Relaxed structures: Pnma K2SO4(001) on Fd-3m Si(110)

1 cell of K2SO4(001) on 2 of Si(110), with [010] along [001]; the film is strained by +4.1% and −4.3% in the plane and +0.3% along its normal. The learned potential PET-MAD placed the film on the substrate, for up to three pairs of terminations. DFT then relaxed up to 6 Å on each side of the interface, with the rest of the substrate held and the rest of the film rigid, and the same atoms of each slab alone.

The interface (4 H, 16 K, 32 O, 8 S and 48 Si atoms), relaxed in r2SCAN+rVV10:
108
Lattice="0 5.431 0 -7.6806 0 0 0 0 57.6" pbc="T T F"
H -7.673 2.223 7.139
H -3.832 2.223 7.139
H -5.749 4.58 7.139
H -1.909 4.58 7.139
Si -5.753 0.02 8.354
Si -1.913 0.02 8.354
Si -7.672 1.355 8.355
Si -3.832 1.355 8.355
Si -7.675 2.723 10.255
Si -3.835 2.723 10.255
Si -5.754 4.077 10.253
Si -1.914 4.077 10.253
Si -5.758 0.004 12.168
Si -1.918 0.004 12.168
Si -7.677 1.359 12.167
Si -3.836 1.359 12.167
Si -3.84 2.716 14.082
Si 0 2.716 14.082
Si -5.76 4.073 14.082
Si -1.92 4.073 14.082
Si -5.76 0 16.002
Si -1.92 0 16.002
Si -3.84 1.358 16.002
Si 0 1.358 16.002
Si -3.84 2.716 17.922
Si 0 2.716 17.922
Si -5.76 4.073 17.922
Si -1.92 4.073 17.922
Si -5.76 0 19.842
Si -1.92 0 19.842
Si -3.84 1.358 19.842
Si 0 1.358 19.842
Si -3.84 2.716 21.762
Si 0 2.716 21.762
Si -5.76 4.073 21.762
Si -1.92 4.073 21.762
Si -5.76 0 23.683
Si -1.92 0 23.683
Si -3.84 1.358 23.683
Si 0 1.358 23.683
Si -3.846 2.731 25.586
Si 0.001 2.704 25.609
Si -5.769 4.087 25.649
Si -1.91 4.072 25.598
Si -3.85 1.319 27.493
Si -1.922 5.416 27.516
Si -5.82 0.027 27.606
Si -0.027 1.412 27.576
Si -3.691 3.18 28.848
Si -5.817 3.942 29.451
Si -1.759 4.182 29.533
Si -0.044 2.556 29.612
O -5.608 4.723 31.073
K -3.334 1.161 31.249
O -5.374 2.538 32.173
S -5.165 3.965 32.371
O -3.77 4.313 32.634
K -0.969 4.207 32.719
O -1.502 1.5 33.066
O -6.028 4.474 33.459
K -6.26 1.525 34.453
S -1.918 1.524 34.484
O -3.393 1.541 34.64
O -1.351 2.742 35.122
O -1.374 0.317 35.159
K -3.676 4.255 35.477
K -7.56 4.242 36.674
O -5.314 0.311 37.094
O -5.328 2.73 37.091
K -2.533 1.536 37.618
O -7.341 1.539 37.667
S -5.863 1.52 37.755
O -2.219 4.251 37.93
O -5.415 1.511 39.172
O -0.304 4.238 39.448
S -1.781 4.25 39.35
K -5.117 4.231 39.486
O -2.339 0.032 39.999
O -2.318 3.043 40.017
K -0.08 1.53 40.533
K -3.919 1.529 41.549
O -6.174 0.031 42.079
O -6.155 3.043 42.066
O -4.143 4.236 42.644
K -1.276 4.233 42.594
S -5.621 4.251 42.733
O -1.576 1.516 42.909
O -6.066 4.255 44.151
S -2.023 1.52 44.327
O -3.501 1.535 44.415
K -6.376 1.538 44.463
O -1.47 0.309 44.983
O -1.489 2.728 44.994
K -3.716 4.241 45.512
K -7.518 4.244 46.536
O -5.269 0.324 47.16
O -5.273 2.736 47.161
O -7.345 1.527 47.505
K -2.556 1.526 47.534
S -5.886 1.529 47.77
O -2.114 4.241 47.852
O -5.623 1.529 49.233
S -1.804 4.242 49.315
K -4.936 4.246 49.442
O -0.326 4.243 49.52
O -2.403 0.023 49.911
O -2.403 3.032 49.913
K -0.321 1.527 50.367

The strained slab of Pnma K2SO4(001) alone (16 K, 32 O and 8 S atoms), relaxed in r2SCAN+rVV10:
56
Lattice="0 5.431 0 -7.6806 0 0 0 0 32" pbc="T T F"
K -4.243 1.511 6.673
O -6.324 0.004 7.126
O -6.327 3.013 7.127
O -4.249 4.223 7.52
K -1.181 4.226 7.6
S -5.726 4.224 7.725
O -1.864 1.509 7.809
O -6.037 4.224 9.187
S -2.129 1.509 9.271
K -6.477 1.507 9.501
O -3.589 1.507 9.534
O -1.514 0.304 9.883
O -1.517 2.717 9.881
K -3.762 4.224 10.507
K -7.64 4.223 11.527
O -5.399 0.293 12.054
O -5.413 2.712 12.051
O -7.426 1.521 12.627
K -2.618 1.518 12.578
S -5.948 1.502 12.715
O -2.303 4.233 12.89
O -5.5 1.493 14.132
S -1.866 4.232 14.31
K -5.202 4.213 14.446
O -0.389 4.22 14.408
O -2.424 0.014 14.959
O -2.403 3.026 14.976
K -0.165 1.512 15.493
K -4.004 1.511 16.509
O -6.259 0.013 17.039
O -6.24 3.026 17.026
O -4.228 4.218 17.604
K -1.361 4.215 17.554
S -5.706 4.233 17.693
O -1.661 1.498 17.869
O -6.151 4.237 19.111
S -2.108 1.502 19.287
K -6.461 1.52 19.423
O -3.586 1.517 19.375
O -1.555 0.291 19.943
O -1.573 2.71 19.954
K -3.801 4.223 20.472
K -7.603 4.226 21.496
O -5.353 0.306 22.12
O -5.358 2.719 22.121
O -7.43 1.509 22.465
K -2.641 1.508 22.494
S -5.971 1.511 22.73
O -2.199 4.223 22.812
O -5.707 1.511 24.193
S -1.889 4.224 24.274
K -5.021 4.228 24.402
O -0.411 4.226 24.48
O -2.488 0.005 24.871
O -2.488 3.014 24.873
K -0.406 1.509 25.327
